Relaxed structures: R-3m Sb(0001) on P21/c La2SiO5(100)

10 cells of Sb(0001) on 3 of La2SiO5(100), with [10-10] along [010]; the film is strained by +0.0% and −2.8% in the plane and +1.8% along its normal. The learned potential PET-MAD placed the film on the substrate, for up to three pairs of terminations. DFT then relaxed up to 6 Å on each side of the interface, with the rest of the substrate held and the rest of the film rigid, and the same atoms of each slab alone.

The strained slab of R-3m Sb(0001) alone (Sb80), relaxed in r2SCAN+rVV10:
80
Lattice="0 7.5015 0 -21.035 0 0 0 0 26.88" pbc="T T F"
Sb -20.49 1.531 6.879
Sb -16.284 1.53 6.879
Sb -12.078 1.531 6.881
Sb -7.87 1.53 6.881
Sb -3.661 1.53 6.88
Sb -18.387 5.281 6.879
Sb -14.182 5.282 6.88
Sb -9.974 5.281 6.881
Sb -5.765 5.282 6.882
Sb -1.558 5.281 6.88
Sb -18.387 0.274 8.417
Sb -14.181 0.274 8.417
Sb -9.974 0.274 8.417
Sb -5.765 0.275 8.417
Sb -1.557 0.274 8.417
Sb -20.489 4.025 8.417
Sb -16.284 4.024 8.417
Sb -12.078 4.025 8.417
Sb -7.869 4.025 8.417
Sb -3.661 4.025 8.417
Sb -18.389 2.717 10.762
Sb -14.182 2.717 10.762
Sb -9.975 2.717 10.762
Sb -5.768 2.717 10.762
Sb -1.56 2.717 10.762
Sb -20.492 6.468 10.762
Sb -16.285 6.468 10.762
Sb -12.078 6.468 10.762
Sb -7.871 6.468 10.762
Sb -3.664 6.468 10.762
Sb -20.492 1.458 12.294
Sb -16.285 1.458 12.294
Sb -12.078 1.458 12.294
Sb -7.871 1.458 12.294
Sb -3.664 1.458 12.294
Sb -18.388 5.209 12.294
Sb -14.181 5.209 12.294
Sb -9.974 5.209 12.294
Sb -5.767 5.209 12.294
Sb -1.56 5.209 12.294
Sb -18.389 0.219 14.592
Sb -14.182 0.219 14.592
Sb -9.975 0.219 14.592
Sb -5.768 0.219 14.592
Sb -1.561 0.219 14.592
Sb -20.493 3.97 14.592
Sb -16.285 3.97 14.592
Sb -12.079 3.97 14.592
Sb -7.871 3.97 14.592
Sb -3.664 3.97 14.592
Sb -18.388 2.7 16.113
Sb -14.181 2.7 16.113
Sb -9.974 2.7 16.113
Sb -5.767 2.7 16.113
Sb -1.56 2.7 16.113
Sb -20.492 6.45 16.113
Sb -16.285 6.45 16.113
Sb -12.078 6.45 16.113
Sb -7.871 6.45 16.113
Sb -3.664 6.45 16.113
Sb -20.494 1.406 18.476
Sb -16.287 1.406 18.476
Sb -12.08 1.406 18.476
Sb -7.873 1.406 18.476
Sb -3.666 1.406 18.476
Sb -18.39 5.157 18.476
Sb -14.183 5.157 18.476
Sb -9.976 5.157 18.476
Sb -5.769 5.157 18.476
Sb -1.562 5.157 18.476
Sb -18.391 0.133 20.007
Sb -14.184 0.133 20.007
Sb -9.977 0.133 20.007
Sb -5.769 0.133 20.007
Sb -1.562 0.133 20.007
Sb -20.494 3.884 20.007
Sb -16.287 3.884 20.007
Sb -12.08 3.884 20.007
Sb -7.873 3.884 20.007
Sb -3.666 3.884 20.007
